Relaxed surfaces of Zr3SnO8 (P-43m)

Miller indices refer to the conventional cell with roughly a = 5.2 Å. A slab's termination, or an adsorbate's site, needn't be the most stable one. Unless it was free, the lattice is the bulk crystal's, which may come from another functional.

A (111) slab (32 O, 4 Sn and 12 Zr atoms), relaxed in r2SCAN with the first 20 atoms held:
48
Lattice="7.2525 0 0 3.6262 6.2808 0 0 0 25.7275" pbc="T T F"
O 2.017 1.164 10.793
O 5.236 1.164 10.793
O 3.626 3.952 10.793
Sn 3.626 2.094 11.45
Zr 7.252 2.094 11.45
Zr 5.439 5.234 11.45
Zr 9.066 5.234 11.45
O 0 0 11.844
O 5.722 3.304 12.306
O 8.783 3.304 12.306
O 7.252 5.954 12.306
O 3.626 2.094 13.422
O 7.252 1.859 13.754
O 5.236 5.351 13.754
O 9.269 5.351 13.754
Sn 0 0 14.411
Zr 3.626 0 14.411
Zr 1.813 3.14 14.411
Zr 5.439 3.14 14.411
O 7.252 4.187 14.805
O 0 0 7.541
O 5.59 3.227 7.856
O 8.915 3.227 7.856
O 7.252 6.107 7.856
Sn 7.252 4.187 8.411
Zr 1.768 1.021 8.553
Zr 5.484 1.021 8.553
Zr 3.626 4.239 8.553
O 3.626 2.094 8.854
O 7.252 1.759 9.401
O 5.15 5.401 9.401
O 9.355 5.401 9.401
O 7.252 4.187 10.422
O 2.083 1.202 15.269
O 5.17 1.202 15.269
O 3.626 3.876 15.269
O 0 0 16.395
O 5.637 3.255 16.656
O 8.868 3.255 16.656
O 7.252 6.052 16.656
Zr 1.8 1.039 17.33
Zr 5.453 1.039 17.33
Zr 3.626 4.202 17.33
Sn 7.252 4.187 17.423
O 3.626 2.094 17.925
O 7.252 1.902 18.176
O 5.274 5.33 18.176
O 9.231 5.33 18.176

A (110) slab (48 O, 6 Sn and 18 Zr atoms), relaxed in r2SCAN:
72
Lattice="7.2525 0 0 0 10.2565 0 0 0 25.8787" pbc="T T F"
O 3.234 3.852 7.442
O 3.234 8.981 7.442
O 0.314 1.093 7.59
O 0.314 6.221 7.59
Zr 1.802 2.422 7.833
Zr 1.802 7.55 7.833
Sn 3.888 4.846 9.033
Sn 3.888 9.974 9.033
O 2.46 1.208 9.202
O 1.211 3.602 9.224
O 5.654 3.772 9.248
O 2.46 6.336 9.202
O 1.211 8.731 9.224
O 5.654 8.9 9.248
Zr 7.101 0.13 9.31
Zr 7.101 5.258 9.31
O 5.232 1.133 9.448
O 5.232 6.261 9.448
O 0.099 1.536 10.75
O 3.496 3.986 10.779
O 0.099 6.664 10.75
O 3.496 9.114 10.779
Zr 5.427 2.604 11.048
Zr 5.427 7.732 11.048
Zr 1.85 2.646 11.195
Zr 1.85 7.774 11.195
O 7.222 4.007 11.346
O 7.222 9.135 11.346
O 3.629 1.588 11.528
O 3.629 6.717 11.528
Sn 7.243 0.027 12.939
Zr 3.656 0.123 12.939
O 1.53 1.305 12.939
O 5.73 1.284 12.939
O 2.069 3.815 12.939
O 5.086 3.774 12.939
Sn 7.243 5.155 12.939
Zr 3.656 5.251 12.939
O 1.53 6.433 12.939
O 5.73 6.413 12.939
O 2.069 8.943 12.939
O 5.086 8.903 12.939
O 3.629 1.588 14.351
O 3.629 6.717 14.351
O 7.222 4.007 14.532
O 7.222 9.135 14.532
Zr 1.85 2.646 14.684
Zr 1.85 7.774 14.684
Zr 5.427 2.604 14.831
Zr 5.427 7.732 14.831
O 0.099 1.536 15.128
O 3.496 3.986 15.099
O 0.099 6.664 15.128
O 3.496 9.114 15.099
O 5.232 1.133 16.43
O 5.232 6.261 16.43
Zr 7.101 0.13 16.569
O 5.654 3.772 16.631
Zr 7.101 5.258 16.569
O 5.654 8.9 16.631
O 2.46 1.208 16.677
O 1.211 3.602 16.655
O 2.46 6.336 16.677
O 1.211 8.731 16.655
Sn 3.888 4.846 16.846
Sn 3.888 9.974 16.846
Zr 1.802 2.422 18.046
Zr 1.802 7.55 18.046
O 0.314 1.093 18.289
O 0.314 6.221 18.289
O 3.234 3.852 18.437
O 3.234 8.981 18.437

A (211) slab (40 O, 5 Sn and 15 Zr atoms), relaxed in r2SCAN with the first 24 atoms held:
60
Lattice="7.2525 0 0 0 8.8824 0 0 0 26.3974" pbc="T T F"
Zr 1.813 0 11.57
Zr 5.439 0 11.57
O 2.017 2.304 11.687
O 5.236 2.304 11.687
O 2.096 6.777 11.733
O 5.157 6.777 11.733
O 0 0.856 12.29
O 0 5.264 12.382
O 3.626 0.394 12.617
Zr 0 2.961 12.617
Sn 3.626 2.961 12.617
O 3.626 4.932 12.617
Zr 1.813 5.922 13.663
Zr 5.439 5.922 13.663
O 1.53 3.816 13.827
O 5.722 3.816 13.827
O 1.61 8.225 13.781
O 5.643 8.225 13.781
O 3.626 6.777 14.384
O 3.626 2.304 14.475
Sn 0 0 14.71
Zr 3.626 0 14.71
O 0 1.971 14.71
O 0 6.316 14.71
O 1.808 8.629 7.518
O 5.444 8.629 7.518
Sn 3.626 0.113 8.229
O 0 2.377 8.242
Zr 0 0.33 8.373
O 3.626 2.105 8.516
Zr 1.811 2.934 9.565
Zr 5.442 2.934 9.565
O 1.692 5.186 9.582
O 5.56 5.186 9.582
O 1.497 0.931 9.798
O 5.756 0.931 9.798
O 3.626 8.042 10.027
O 3.626 3.802 10.288
O 0 7.815 10.313
Sn 0 5.825 10.444
O 0 3.403 10.594
Zr 3.626 5.874 10.607
Zr 1.825 3.062 15.74
Zr 5.428 3.062 15.74
O 2.001 5.272 15.78
O 5.252 5.272 15.78
O 2.064 1.007 16.172
O 5.188 1.007 16.172
O 0 8.029 16.485
O 0 3.752 16.64
O 3.626 7.833 16.559
Zr 0 5.919 16.721
O 3.626 3.623 16.848
Sn 3.626 5.833 16.897
O 1.752 6.546 17.946
O 5.5 6.546 17.946
Zr 1.845 8.638 17.904
Zr 5.407 8.638 17.904
O 0 0.233 18.703
O 3.626 0.189 18.783

A (100) slab (16 O, 2 Sn and 6 Zr atoms), relaxed in r2SCAN with the first 8 atoms held:
24
Lattice="5.1283 0 0 0 5.1283 0 0 0 24.9127" pbc="T T F"
Sn 0 0 11.146
Zr 2.564 2.564 11.146
O 1.138 1.138 12.284
O 3.99 3.99 12.284
O 3.646 1.482 12.628
O 1.482 3.646 12.628
Zr 2.564 0 13.71
Zr 0 2.564 13.71
O 3.889 1.239 7.585
O 1.239 3.889 7.585
Zr 2.564 0 8.523
Zr 0 2.564 8.523
O 1.428 1.428 9.457
O 3.701 3.701 9.457
O 3.923 1.205 10.148
O 1.205 3.923 10.148
O 1.492 1.492 14.668
O 3.636 3.636 14.668
O 3.965 1.163 15.39
O 1.163 3.965 15.39
Zr 2.564 2.564 16.214
Sn 0 0 16.532
O 1.303 1.303 17.28
O 3.825 3.825 17.28
